Relaxed point defects in Te7O6F30 (R-3)

Each is one defect in a periodic cell, named by the atoms that it adds and removes. Nearby atoms may have rearranged, and its site needn't be the most stable one. Unless it was free, the lattice is the bulk crystal's, which may come from another functional.

One interstitial H atom (F90HO18Te21, charge +1), loosely relaxed in r2SCAN+rVV10:
130
Lattice="0 4.9117 -9.0305 0 9.8234 9.0305 12.7609 7.3675 0" pbc="T T T"
Te 0.113 4.929 -8.943
O 1.493 5.643 -7.893
F 5.853 8.061 -7.887
F 10.034 10.586 -7.827
F 2.799 6.423 -5.765
F 4.214 9.156 -5.818
F 10.089 13.837 -5.839
F 1.542 4.154 -5.691
F 7.085 8.797 -5.722
F 1.617 9.09 -5.719
F 10.137 9.116 -5.69
F 11.393 11.375 -5.707
F 5.756 11.517 -5.698
F 8.334 11.573 -5.742
F 12.677 13.939 -5.705
F 8.586 8.138 -3.392
F 4.322 5.69 -3.334
F 0.174 8.057 -3.307
F 2.745 8.117 -3.329
F 5.63 8.298 -3.34
F 6.86 10.557 -3.311
F 1.414 10.857 -3.314
F 9.935 10.866 -3.306
F 8.6 13.072 -3.344
F 9.927 15.672 -3.334
F 1.514 5.832 -3.193
F 6.914 5.78 -3.211
F 12.757 10.439 -3.195
F 4.261 10.503 -3.195
F 11.194 13.134 -3.216
F 5.791 13.228 -3.203
Te 9.859 7.414 -2.316
Te 1.377 2.352 -2.224
Te 5.594 4.969 -2.215
Te 1.483 7.384 -2.207
Te 5.623 9.755 -2.215
Te 1.371 12.328 -2.229
Te 9.865 12.351 -2.219
Te 5.756 14.774 -2.214
Te 9.917 17.129 -2.212
F 4.286 4.124 -1.23
F 8.641 6.627 -1.2
F 1.412 8.945 -1.228
F 9.91 8.897 -1.246
F 7.022 9.032 -1.248
F 0.017 11.547 -1.239
F 8.554 11.509 -1.236
F 5.679 16.324 -1.221
F 11.308 16.443 -1.22
F 9.951 18.667 -1.155
O 0.052 1.502 -1.095
F 1.335 3.82 -1.127
O 5.558 6.501 -1.09
F 0.189 6.634 -1.139
O 2.828 6.658 -1.076
O 4.332 8.946 -1.079
F 5.628 11.245 -1.138
F 2.637 11.589 -1.131
F 11.155 11.594 -1.148
O 1.316 13.868 -1.084
O 9.835 13.888 -1.097
F 4.467 14.015 -1.142
O 7.112 14.051 -1.089
O 8.623 16.348 -1.071
Te 4.244 7.367 0.005
Te 8.52 14.747 0.004
O 12.672 20.486 1.046
O 4.158 5.789 1.089
O 5.665 8.074 1.081
F 8.308 8.083 1.128
O 2.93 8.236 1.095
O 11.472 8.188 1.086
F 10.11 10.455 1.12
F 7.145 10.865 1.139
O 8.434 13.167 1.08
O 9.938 15.454 1.081
F 12.573 15.473 1.15
O 7.203 15.619 1.085
F 2.868 3.484 1.153
F 1.471 5.69 1.232
F 7.085 5.789 1.216
F 1.601 10.517 1.162
F 4.209 10.607 1.237
F 12.711 10.568 1.213
F 5.75 13.075 1.232
F 2.867 13.182 1.243
F 11.346 13.158 1.231
F 4.122 15.469 1.191
F 8.47 17.992 1.23
F 11.406 18.22 1.176
Te 2.857 4.984 2.22
Te 7.011 7.341 2.207
Te 2.902 9.764 2.225
Te 11.402 9.754 2.218
Te 7.135 12.356 2.213
Te 11.279 14.716 2.212
Te 7.155 17.15 2.211
Te 2.85 14.709 2.27
Te 11.39 19.709 2.25
F 6.997 8.889 3.195
F 1.576 8.97 3.22
F 8.5 11.614 3.196
F 5.843 16.34 3.212
F 11.244 16.264 3.209
F 12.754 18.988 3.24
F 2.841 6.446 3.339
F 4.171 9.037 3.342
F 2.83 11.239 3.32
F 11.32 11.229 3.301
F 5.901 11.553 3.309
F 7.131 13.817 3.334
F 10.013 13.988 3.333
F 12.584 14.042 3.315
F 8.434 16.43 3.327
F 4.136 13.996 3.359
F 0.092 8.167 5.71
F 4.438 10.533 5.727
F 7.018 10.607 5.702
F 1.379 10.713 5.692
F 2.608 12.988 5.723
F 11.148 13.029 5.723
F 5.678 13.324 5.718
F 11.218 17.921 5.699
F 2.691 8.233 5.831
F 8.564 12.986 5.848
F 9.935 15.682 5.753
F 2.739 11.451 7.809
F 6.904 14.061 7.88
O 11.267 16.435 7.906
H 11.015 15.517 8.14

One interstitial H atom (F90HO18Te21, charge -1), loosely relaxed in r2SCAN+rVV10:
130
Lattice="0 4.9117 -9.0305 0 9.8234 9.0305 12.7609 7.3675 0" pbc="T T T"
F 5.82 8.053 -7.956
O 1.504 5.631 -7.88
F 10.147 10.591 -7.809
F 2.858 6.465 -5.78
F 7.054 8.827 -5.806
F 4.247 9.174 -5.833
F 8.354 11.575 -5.761
F 1.656 9.131 -5.675
F 10.06 9.096 -5.75
F 5.787 11.518 -5.739
F 1.606 4.203 -5.596
F 11.344 11.28 -5.555
F 10.038 14.034 -5.638
F 12.671 14.103 -5.522
F 8.49 8.205 -3.455
F 4.216 5.668 -3.31
F 6.778 5.746 -3.342
F 2.733 8.188 -3.29
F 5.651 8.29 -3.338
F 6.879 10.555 -3.319
F 1.438 10.873 -3.281
F 8.629 13.012 -3.309
F 9.962 15.628 -3.331
F 0.143 3.239 -3.24
F 1.483 5.926 -3.217
F 0.154 8.161 -3.238
F 4.296 10.487 -3.243
F 9.947 10.803 -3.248
F 11.218 13.095 -3.161
F 5.826 13.196 -3.216
Te 9.697 7.26 -2.441
Te 1.458 2.467 -2.192
Te 5.535 4.956 -2.246
Te 1.469 7.436 -2.182
Te 5.636 9.759 -2.225
Te 9.893 12.293 -2.179
Te 1.509 12.375 -2.199
Te 5.772 14.741 -2.224
Te 9.905 17.085 -2.218
F 8.314 6.636 -1.383
F 9.875 8.707 -1.307
F 1.511 4.019 -1.175
F 4.299 4.12 -1.176
F 1.413 8.962 -1.155
F 7.022 9.062 -1.233
F 5.631 11.257 -1.16
F 2.751 11.458 -1.175
F 8.565 11.481 -1.189
F 0.114 11.595 -1.231
F 5.718 16.303 -1.248
F 11.294 16.435 -1.204
O 0.205 1.697 -1.075
O 5.535 6.494 -1.126
F 0.182 6.665 -1.12
O 2.821 6.683 -1.075
O 4.345 8.951 -1.09
F 11.174 11.565 -1.087
O 1.596 13.848 -1.096
O 9.839 13.85 -1.075
F 4.495 13.988 -1.147
O 7.12 14.012 -1.092
O 8.613 16.29 -1.094
F 9.842 18.595 -1.128
Te 4.251 7.372 -0.005
Te 8.519 14.713 0.006
Te 0.062 14.728 0.068
O 5.695 8.065 1.047
O 4.167 5.795 1.077
F 8.339 8.091 1.099
O 2.959 8.244 1.098
O 8.418 13.152 1.104
O 9.925 15.437 1.085
O 7.19 15.607 1.056
F 8.425 18.002 1.136
F 2.867 3.503 1.168
F 7.112 5.789 1.177
F 1.618 10.513 1.179
F 4.233 10.601 1.231
F 7.128 10.855 1.168
F 5.742 13.059 1.21
F 11.363 13.177 1.199
F 4.142 15.455 1.177
F 12.567 15.489 1.175
F 11.391 18.151 1.237
F 1.487 5.73 1.256
O 11.47 8.338 1.279
F 10.079 10.617 1.27
F 2.922 13.153 1.311
F 12.701 10.719 1.365
O 0.077 13.032 1.353
Te 7.134 17.167 2.146
Te 2.871 5 2.227
Te 7.051 7.341 2.17
Te 2.924 9.775 2.233
Te 7.106 12.357 2.226
Te 11.273 14.704 2.219
Te 11.385 9.841 2.339
Te 2.834 14.733 2.26
Te 11.461 19.66 2.322
F 7.012 8.887 3.164
F 1.619 8.957 3.229
F 11.212 16.222 3.243
F 5.835 16.374 3.173
F 2.894 6.468 3.336
F 4.215 9.041 3.323
F 2.877 11.241 3.332
F 5.854 11.568 3.314
F 8.438 11.632 3.257
F 7.084 13.836 3.325
F 9.999 13.937 3.305
F 12.577 14.021 3.315
F 4.169 14.061 3.341
F 8.421 16.467 3.254
F 11.313 11.358 3.399
F 12.627 18.78 3.454
F 9.497 15.641 5.455
F 11.077 17.772 5.588
F 2.87 8.091 5.745
F 0.252 8.207 5.685
F 4.475 10.504 5.702
F 7.046 10.56 5.691
F 1.502 10.829 5.7
F 2.72 13.066 5.731
F 5.589 13.289 5.715
F 8.545 12.909 5.824
F 11.121 13.054 5.759
O 10.924 16.086 7.594
F 2.886 11.594 7.8
F 6.898 14.066 7.794
H 10.585 15.194 7.801

One interstitial H atom (F90HO18Te21, atomic moments summing to 0.9 μB), loosely relaxed in r2SCAN+rVV10:
130
Lattice="0 4.9117 -9.0305 0 9.8234 9.0305 12.7609 7.3675 0" pbc="T T T"
O 1.536 5.651 -7.865
F 5.843 8.06 -7.904
F 10.066 10.558 -7.809
F 4.229 9.166 -5.824
F 2.857 6.433 -5.737
F 7.077 8.812 -5.75
F 1.635 9.102 -5.705
F 10.096 9.094 -5.698
F 5.765 11.523 -5.715
F 8.336 11.573 -5.746
F 10.058 13.921 -5.745
F 1.582 4.165 -5.648
F 11.368 11.324 -5.641
F 12.672 14.004 -5.629
F 8.533 8.171 -3.424
F 4.28 5.683 -3.325
F 6.857 5.76 -3.268
F 0.167 8.094 -3.284
F 2.742 8.143 -3.317
F 5.637 8.295 -3.341
F 6.865 10.558 -3.316
F 1.422 10.85 -3.312
F 9.93 10.852 -3.292
F 8.609 13.063 -3.331
F 9.934 15.665 -3.328
F 0.047 3.155 -3.23
F 1.507 5.866 -3.206
F 4.276 10.496 -3.222
F 11.203 13.127 -3.194
F 5.809 13.227 -3.205
Te 9.779 7.345 -2.369
Te 1.395 2.409 -2.218
Te 5.569 4.964 -2.227
Te 1.478 7.402 -2.202
Te 5.626 9.758 -2.222
Te 1.435 12.338 -2.23
Te 9.873 12.334 -2.207
Te 5.762 14.772 -2.213
Te 9.917 17.123 -2.212
F 8.463 6.633 -1.295
F 9.867 8.825 -1.28
F 1.398 3.918 -1.155
F 4.285 4.126 -1.21
F 1.413 8.948 -1.203
F 7.016 9.047 -1.24
F 5.624 11.251 -1.151
F 2.695 11.511 -1.169
F 8.55 11.51 -1.224
F 0.065 11.556 -1.245
F 5.692 16.325 -1.225
F 11.306 16.446 -1.215
O 0.109 1.601 -1.093
O 5.548 6.5 -1.106
F 0.187 6.645 -1.135
O 2.826 6.668 -1.077
O 4.335 8.948 -1.086
F 11.155 11.587 -1.126
O 1.461 13.844 -1.104
O 9.837 13.88 -1.091
F 4.48 14.01 -1.141
O 7.117 14.049 -1.088
O 8.626 16.339 -1.072
F 9.92 18.654 -1.148
Te 4.246 7.37 0
Te 8.526 14.741 0.006
Te 0.127 14.745 0.098
O 4.162 5.793 1.083
O 5.677 8.071 1.066
F 8.321 8.082 1.115
O 2.941 8.24 1.095
F 7.144 10.862 1.146
O 8.432 13.165 1.086
O 9.938 15.45 1.087
O 7.203 15.618 1.077
F 2.875 3.49 1.157
F 1.479 5.702 1.238
F 7.088 5.786 1.203
O 11.462 8.242 1.179
F 1.61 10.518 1.168
F 10.087 10.519 1.183
F 4.222 10.601 1.235
F 5.754 13.067 1.221
F 11.352 13.166 1.214
F 4.166 15.46 1.213
F 12.576 15.475 1.16
F 8.453 18.001 1.195
F 11.384 18.16 1.221
O 12.738 20.423 1.183
F 12.7 10.624 1.272
F 2.911 13.176 1.279
Te 2.863 4.988 2.22
Te 7.027 7.341 2.191
Te 2.91 9.77 2.228
Te 7.132 12.356 2.215
Te 11.282 14.708 2.216
Te 7.153 17.159 2.191
Te 11.388 9.782 2.266
Te 2.868 14.719 2.287
Te 11.413 19.669 2.289
F 7.003 8.89 3.18
F 1.593 8.965 3.222
F 8.481 11.62 3.219
F 11.24 16.239 3.229
F 5.851 16.356 3.208
F 2.859 6.453 3.334
F 4.188 9.038 3.333
F 2.854 11.24 3.325
F 11.316 11.278 3.336
F 5.891 11.557 3.307
F 7.118 13.823 3.329
F 10.01 13.963 3.319
F 12.586 14.024 3.312
F 8.435 16.444 3.3
F 12.698 18.883 3.347
F 4.168 14.005 3.37
F 9.724 15.665 5.602
F 0.16 8.171 5.689
F 4.453 10.53 5.721
F 7.027 10.604 5.704
F 1.424 10.769 5.689
F 2.646 13.03 5.724
F 11.139 13.042 5.731
F 5.641 13.307 5.72
F 11.145 17.868 5.654
F 2.776 8.151 5.77
F 8.556 12.966 5.846
F 2.792 11.525 7.798
O 11.086 16.297 7.766
F 6.895 14.061 7.85
H 10.808 15.389 7.99

One Te vacancy (F90O18Te20), relaxed in r2SCAN+rVV10:
128
Lattice="-4.2536 -2.4558 -9.0305 -4.2536 -2.4558 18.061 4.2536 17.1909 9.0305" pbc="T T T"
F -4.01 -0.33 -5.445
F -1.892 1.384 -3.73
F -3.017 3.69 -3.535
F -2.591 -1.097 -3.305
F -1.712 5.91 -3.277
Te -2.746 0.481 -2.376
O -0.954 0.379 -1.529
F -3.101 2.005 -1.418
F -1.654 8.831 -1.36
F -1.795 4.29 -1.302
F -5.905 -3.21 -1.206
F -3.522 -0.526 -1.045
F -2.271 2.316 0.912
F -5.593 -1.561 1.084
F -4.454 0.787 1.071
F -1.603 5.73 1.097
F -0.35 8.012 1.057
F -1.602 10.551 1.071
O 0.317 12.527 1.129
F 0.038 3.356 1.189
O -0.107 0.653 1.467
Te -1.643 7.259 2.121
Te -0.994 2.243 2.229
F -2.162 1.157 3.149
F -1.701 3.714 3.061
F -4.395 -0.7 3.182
F -2.901 6.511 3.237
F -0.329 6.54 3.181
F -1.643 8.766 3.17
F -0.167 11.146 3.199
F 1.416 14.202 3.462
F -4.038 0.831 5.52
F -2.784 -1.404 5.575
F -2.868 3.425 5.627
F -1.744 5.725 5.646
F -0.077 8.315 5.577
F -1.745 10.635 5.639
F 1.147 10.696 5.591
F 2.556 12.834 5.615
F -6.065 -1.915 5.65
F -0.037 12.972 5.745
F -1.443 0.816 5.808
F -0.104 3.223 5.834
F -2.925 8.328 5.79
Te -2.856 0.048 6.693
Te -2.951 4.886 6.743
Te 1.183 7.545 6.675
Te 1.271 12.137 6.724
Te -2.963 9.87 6.787
F -6.271 -3.489 7.64
F -4.244 -0.763 7.59
F -0.151 6.706 7.628
O -2.883 1.583 7.826
O -5.599 1.663 7.8
F -1.566 4.246 7.77
F -3.044 6.381 7.806
F 1.397 13.644 7.768
O -4.213 4.015 7.867
O 1.155 9.01 7.874
O -1.58 9.159 7.881
O -0.064 11.438 7.891
Te -4.224 2.413 8.913
Te -0.165 9.848 8.97
F -5.715 -1.396 9.98
O -4.291 0.817 9.971
O -2.833 3.139 10.017
O -5.554 3.204 10.036
O -0.262 8.25 10.026
F 1.838 15.501 10.014
F -1.569 5.963 10.081
O 1.258 10.511 10.071
O -1.469 10.714 10.073
O -7.265 -3.935 10.179
F -4.435 5.628 10.233
F -2.945 8.179 10.234
F -0.163 13.069 10.179
Te -5.672 0.091 11.057
Te -1.471 2.422 11.136
Te 2.924 14.512 11.129
Te -1.545 7.44 11.174
Te -1.464 12.253 11.193
F -4.39 -0.728 12.083
F -7.002 -0.605 12.098
F -0.17 6.661 12.108
F -5.615 1.523 12.208
F -2.715 1.623 12.23
F -1.548 3.941 12.166
F -2.771 11.466 12.213
F 1.492 13.997 12.152
F 3.092 15.966 12.24
F -5.693 -3.182 12.347
F -4.333 4.03 12.311
F -2.762 6.631 12.286
F -1.521 8.878 12.321
F -0.189 11.523 12.3
F -1.51 13.732 12.278
F -3.365 -1.56 14.467
F -4.346 0.878 14.546
F -1.476 5.578 14.58
F -2.686 3.284 14.733
F -4.036 5.529 14.656
F -0.065 12.954 14.749
F -0.085 8.021 14.784
F -2.735 8.727 15.002
Te -3.236 -0.131 15.62
Te -2.713 4.831 15.72
F -2.387 11.179 15.889
Te -3.314 9.694 16.449
F -2.743 6.37 16.722
O -4.738 -0.75 16.751
F -3.179 1.281 16.8
F -4.007 4.091 16.793
F 1.209 13.888 16.79
F 0.055 11.557 16.932
F -4.298 8.258 17.03
F -1.804 9.156 17.352
O -4.094 10.734 17.94
F -2.747 3.332 19.084
F -2.801 7.74 19.229
F -0.435 13.225 19.151
F 1.492 15.455 19.159
F -1.534 10.928 19.364
Te -1.41 7.138 20.255
Te -1.601 12.475 20.366
F -2.665 6.254 21.263
F -1.564 8.609 21.341
F -0.245 11.766 21.38
F -0.466 12.717 24.442

P in place of one Te atom (F90O18PTe20, charge +1), loosely relaxed in r2SCAN+rVV10:
129
Lattice="0 4.9117 -9.0305 0 9.8234 9.0305 12.7609 7.3675 0" pbc="T T T"
O 1.469 5.639 -7.979
F 5.845 8.03 -7.886
F 9.967 10.636 -7.771
F 10.296 13.89 -6.025
F 12.54 13.941 -5.899
F 2.745 6.451 -5.821
F 4.201 9.155 -5.83
F 1.493 4.191 -5.704
F 7.068 8.785 -5.716
F 1.597 9.082 -5.72
F 10.101 9.075 -5.705
F 5.743 11.53 -5.692
F 8.327 11.593 -5.708
F 11.321 11.358 -5.644
F 4.351 5.7 -3.33
F 0.172 8.051 -3.346
F 2.755 8.125 -3.338
F 8.677 8.071 -3.307
F 5.64 8.294 -3.332
F 6.881 10.558 -3.31
F 9.938 10.841 -3.304
F 1.413 10.865 -3.309
F 8.607 13.059 -3.338
F 9.915 15.654 -3.345
F 0.04 3.158 -3.211
F 1.53 5.838 -3.217
F 6.943 5.779 -3.198
F 4.277 10.498 -3.202
F 11.198 13.122 -3.22
F 5.775 13.209 -3.208
Te 1.403 2.424 -2.227
Te 5.62 4.965 -2.218
Te 1.475 7.391 -2.239
Te 9.981 7.411 -2.2
Te 5.641 9.759 -2.22
Te 1.349 12.335 -2.218
Te 9.877 12.326 -2.228
Te 5.744 14.758 -2.223
Te 9.911 17.116 -2.233
F 4.308 4.134 -1.228
F 0.196 6.631 -1.16
F 1.406 8.941 -1.248
F 7.013 9.037 -1.226
F 9.908 8.961 -1.212
F 0.039 11.524 -1.209
F 8.562 11.51 -1.229
F 5.689 16.307 -1.227
F 11.287 16.401 -1.238
F 9.895 18.603 -1.152
O 0.083 1.592 -1.105
F 1.377 3.899 -1.135
O 5.56 6.505 -1.083
F 8.702 6.644 -1.13
O 2.832 6.668 -1.094
O 4.333 8.945 -1.083
F 5.622 11.246 -1.139
F 2.645 11.617 -1.134
F 11.165 11.606 -1.134
O 1.304 13.882 -1.079
O 9.83 13.878 -1.104
F 4.463 14.005 -1.142
O 7.102 14.025 -1.089
O 8.606 16.307 -1.088
Te 0.02 0.051 0.012
Te 4.239 7.368 0.002
Te 8.516 14.732 -0.003
F 2.861 3.484 1.136
O 4.14 5.791 1.083
O 5.645 8.071 1.096
F 8.283 8.109 1.143
O 2.923 8.239 1.088
F 7.146 10.846 1.128
O 8.432 13.152 1.074
O 9.924 15.438 1.089
F 12.56 15.461 1.144
O 7.2 15.588 1.096
F 11.391 18.282 1.139
F 1.459 5.682 1.216
F 7.074 5.799 1.239
O 11.489 8.309 1.154
F 10.349 10.289 1.18
F 1.586 10.513 1.151
F 4.194 10.603 1.236
F 5.755 13.051 1.233
F 2.835 13.17 1.241
F 11.337 13.152 1.23
F 4.084 15.466 1.158
F 8.451 17.963 1.23
O 12.643 20.62 1.153
F 12.6 10.411 1.343
Te 2.829 4.969 2.217
Te 7.015 7.351 2.229
Te 2.882 9.776 2.227
P 11.445 9.755 2.221
Te 7.135 12.327 2.216
Te 2.787 14.725 2.228
Te 11.282 14.698 2.223
Te 7.143 17.134 2.227
Te 11.332 19.737 2.259
F 6.97 8.9 3.211
F 1.556 8.972 3.212
F 11.335 11.018 3.152
F 8.508 11.589 3.18
F 5.828 16.321 3.217
F 11.242 16.251 3.206
F 12.71 19.001 3.222
F 2.827 6.442 3.321
F 4.148 9.034 3.337
F 2.815 11.247 3.321
F 5.899 11.527 3.31
F 7.135 13.792 3.33
F 4.081 14.034 3.33
F 10.007 13.974 3.333
F 12.59 14.026 3.319
F 8.417 16.405 3.336
F 0.075 8.172 5.717
F 4.434 10.528 5.719
F 7.019 10.572 5.698
F 1.397 10.776 5.7
F 2.643 13.042 5.713
F 11.149 13.008 5.708
F 5.694 13.318 5.718
F 11.259 17.961 5.724
F 2.665 8.242 5.829
F 8.544 12.943 5.819
F 10.052 15.678 5.861
F 2.772 11.516 7.793
F 6.915 14.062 7.894
O 11.33 16.538 8.008

P in place of one Te atom (F90O18PTe20, atomic moments summing to 0.8 μB), loosely relaxed in r2SCAN+rVV10:
129
Lattice="0 4.9117 -9.0305 0 9.8234 9.0305 12.7609 7.3675 0" pbc="T T T"
O 1.401 5.591 -7.969
F 5.852 8.059 -7.884
F 9.975 10.558 -7.857
F 12.455 14.101 -5.865
F 10.263 14.171 -5.896
F 2.681 6.462 -5.845
F 4.216 9.157 -5.832
F 11.297 11.398 -5.784
F 1.457 4.187 -5.688
F 7.073 8.783 -5.715
F 1.628 9.096 -5.698
F 10.122 9.084 -5.735
F 5.779 11.505 -5.702
F 8.356 11.603 -5.733
F 4.345 5.69 -3.331
F 0.194 8.034 -3.333
F 2.769 8.1 -3.34
F 8.709 8.085 -3.272
F 5.672 8.269 -3.333
F 6.884 10.543 -3.321
F 1.446 10.825 -3.349
F 9.937 10.841 -3.294
F 8.593 13.04 -3.336
F 9.917 15.658 -3.35
F 1.535 5.818 -3.194
F 6.938 5.764 -3.195
F 4.293 10.469 -3.211
F 12.732 10.484 -3.175
F 11.185 13.116 -3.199
F 5.784 13.225 -3.206
Te 1.387 12.294 -2.252
Te 1.348 2.39 -2.201
Te 5.61 4.958 -2.212
Te 1.5 7.375 -2.221
Te 10.017 7.353 -2.212
Te 5.656 9.736 -2.22
Te 9.859 12.321 -2.209
Te 5.738 14.767 -2.209
Te 9.907 17.115 -2.223
F 1.425 8.941 -1.251
F 4.289 4.118 -1.24
F 8.724 6.586 -1.155
F 7.047 9.028 -1.24
F 5.647 11.231 -1.15
F 0.09 11.452 -1.248
F 8.54 11.487 -1.229
F 2.694 11.557 -1.192
F 5.655 16.319 -1.218
F 11.295 16.395 -1.248
O 0.067 1.546 -1.074
F 1.322 3.87 -1.114
O 5.572 6.484 -1.08
F 0.204 6.637 -1.147
O 2.84 6.657 -1.08
O 4.357 8.934 -1.086
F 9.985 8.859 -1.138
F 11.137 11.581 -1.118
O 1.354 13.824 -1.114
O 9.813 13.863 -1.094
F 4.446 14.005 -1.146
O 7.084 14.039 -1.081
O 8.604 16.311 -1.094
F 9.906 18.602 -1.143
Te 4.256 7.36 0.002
Te 0.024 14.673 -0.042
Te 8.507 14.739 -0.004
F 2.852 3.489 1.145
O 4.151 5.786 1.087
O 5.672 8.062 1.084
F 8.317 8.103 1.137
O 11.441 8.133 1.072
O 2.941 8.242 1.079
F 1.609 10.516 1.134
F 7.128 10.87 1.148
O 8.413 13.166 1.083
O 9.925 15.448 1.072
F 12.567 15.475 1.13
O 7.194 15.612 1.083
F 11.399 18.204 1.141
O 12.689 20.491 1.083
F 1.457 5.686 1.235
F 7.107 5.787 1.227
F 4.217 10.611 1.242
F 11.347 13.171 1.214
F 4.036 15.459 1.155
F 8.459 17.979 1.23
F 10.369 10.457 1.306
F 2.818 13.149 1.266
F 5.721 13.072 1.26
F 12.556 10.562 1.447
Te 2.848 4.981 2.217
Te 7.03 7.346 2.207
Te 2.897 9.768 2.213
Te 7.121 12.359 2.224
Te 2.734 14.722 2.223
Te 11.275 14.724 2.2
Te 7.148 17.138 2.215
Te 11.354 19.71 2.194
P 11.395 10.101 2.429
F 6.98 8.892 3.198
F 1.566 8.962 3.19
F 8.496 11.629 3.199
F 5.829 16.327 3.204
F 11.239 16.273 3.188
F 12.703 19.018 3.232
F 2.843 6.453 3.325
F 4.162 9.041 3.335
F 2.81 11.233 3.316
F 11.364 11.342 3.329
F 5.902 11.544 3.328
F 7.109 13.822 3.344
F 10.013 13.989 3.321
F 4.037 14.066 3.339
F 12.586 14.057 3.299
F 8.423 16.417 3.331
F 0.104 8.112 5.676
F 4.425 10.525 5.726
F 6.998 10.608 5.709
F 1.369 10.755 5.706
F 2.561 13.039 5.726
F 11.141 13.015 5.716
F 5.689 13.315 5.716
F 11.271 17.953 5.716
F 2.698 8.191 5.779
F 8.547 12.951 5.824
F 10.027 15.662 5.778
F 2.75 11.509 7.795
F 6.899 14.03 7.892
O 11.383 16.403 7.888

As in place of one Te atom (AsF90O18Te20, charge +1, atomic moments summing to 1.7 μB), loosely relaxed in r2SCAN+rVV10:
129
Lattice="0 4.9117 -9.0305 0 9.8234 9.0305 12.7609 7.3675 0" pbc="T T T"
O 1.331 5.564 -7.983
F 5.848 8.05 -7.891
F 9.983 10.644 -7.818
F 2.662 6.434 -5.871
F 10.102 13.826 -5.881
F 4.213 9.151 -5.817
F 1.462 4.15 -5.721
F 7.071 8.784 -5.719
F 1.616 9.098 -5.717
F 10.144 9.11 -5.736
F 11.376 11.389 -5.722
F 5.749 11.523 -5.693
F 8.33 11.58 -5.722
F 12.68 13.925 -5.724
F 4.358 5.695 -3.336
F 0.185 8.046 -3.322
F 2.759 8.101 -3.339
F 8.709 8.054 -3.296
F 5.644 8.29 -3.335
F 6.879 10.55 -3.313
F 1.444 10.875 -3.292
F 9.948 10.865 -3.319
F 8.601 13.065 -3.344
F 9.912 15.652 -3.345
F 0.018 3.07 -3.16
F 1.525 5.82 -3.201
F 6.954 5.778 -3.196
F 4.277 10.497 -3.193
F 11.193 13.138 -3.22
F 5.777 13.213 -3.211
Te 1.407 2.352 -2.201
Te 5.626 4.969 -2.216
Te 1.492 7.376 -2.219
Te 10.025 7.405 -2.205
Te 5.643 9.75 -2.216
Te 1.343 12.338 -2.203
Te 9.868 12.341 -2.226
Te 5.752 14.76 -2.222
Te 9.906 17.113 -2.227
F 4.309 4.13 -1.236
F 1.424 8.935 -1.239
F 7.029 9.031 -1.235
F 9.961 8.954 -1.217
F 0.034 11.509 -1.214
F 8.564 11.497 -1.238
F 11.17 11.601 -1.155
F 5.679 16.311 -1.232
F 11.289 16.4 -1.239
F 9.901 18.609 -1.155
O 0.105 1.475 -1.05
F 1.35 3.813 -1.095
O 5.578 6.506 -1.084
F 0.204 6.624 -1.145
O 2.843 6.644 -1.085
F 8.789 6.627 -1.096
O 4.335 8.946 -1.079
F 5.635 11.242 -1.141
F 2.633 11.662 -1.088
O 1.234 13.91 -1.051
O 9.827 13.871 -1.094
F 4.462 14.005 -1.148
O 7.101 14.031 -1.092
O 8.605 16.311 -1.092
Te 4.253 7.365 0.001
As 0.002 14.732 -0.001
Te 8.51 14.738 -0.004
O 11.53 8.189 1.045
O 12.661 20.622 1.045
O 4.169 5.786 1.087
O 5.66 8.083 1.091
F 8.299 8.102 1.144
O 2.928 8.225 1.09
F 10.132 10.44 1.085
F 1.591 10.499 1.15
F 7.124 10.864 1.139
O 8.417 13.162 1.079
O 9.922 15.446 1.08
F 3.978 15.475 1.097
F 12.56 15.473 1.14
O 7.194 15.605 1.083
F 11.411 18.286 1.093
F 2.866 3.492 1.15
F 1.477 5.698 1.234
F 7.085 5.796 1.23
F 4.197 10.605 1.236
F 12.731 10.589 1.211
F 2.805 13.147 1.214
F 5.731 13.076 1.234
F 11.338 13.162 1.234
F 8.46 17.974 1.232
Te 2.861 4.988 2.223
Te 7.012 7.346 2.222
Te 2.891 9.759 2.221
Te 11.42 9.76 2.197
Te 7.116 12.355 2.214
Te 2.739 14.696 2.202
Te 11.271 14.721 2.213
Te 7.143 17.137 2.214
Te 11.358 19.749 2.197
F 6.986 8.893 3.21
F 1.566 8.964 3.217
F 8.483 11.608 3.189
F 5.815 16.327 3.193
F 11.239 16.276 3.196
F 12.746 19.028 3.156
F 2.852 6.449 3.341
F 4.159 9.036 3.341
F 2.813 11.236 3.315
F 11.319 11.222 3.289
F 5.88 11.555 3.311
F 7.117 13.815 3.333
F 4.053 14.049 3.296
F 10.006 13.996 3.335
F 12.579 14.051 3.315
F 8.411 16.41 3.334
F 0.082 8.171 5.719
F 4.434 10.525 5.72
F 7.014 10.584 5.69
F 1.392 10.712 5.718
F 2.62 12.994 5.734
F 11.15 13.002 5.712
F 5.698 13.323 5.716
F 11.301 17.949 5.715
F 8.553 12.95 5.815
F 2.66 8.273 5.875
F 10.098 15.668 5.868
F 2.783 11.459 7.815
F 6.922 14.056 7.889
O 11.435 16.536 7.977
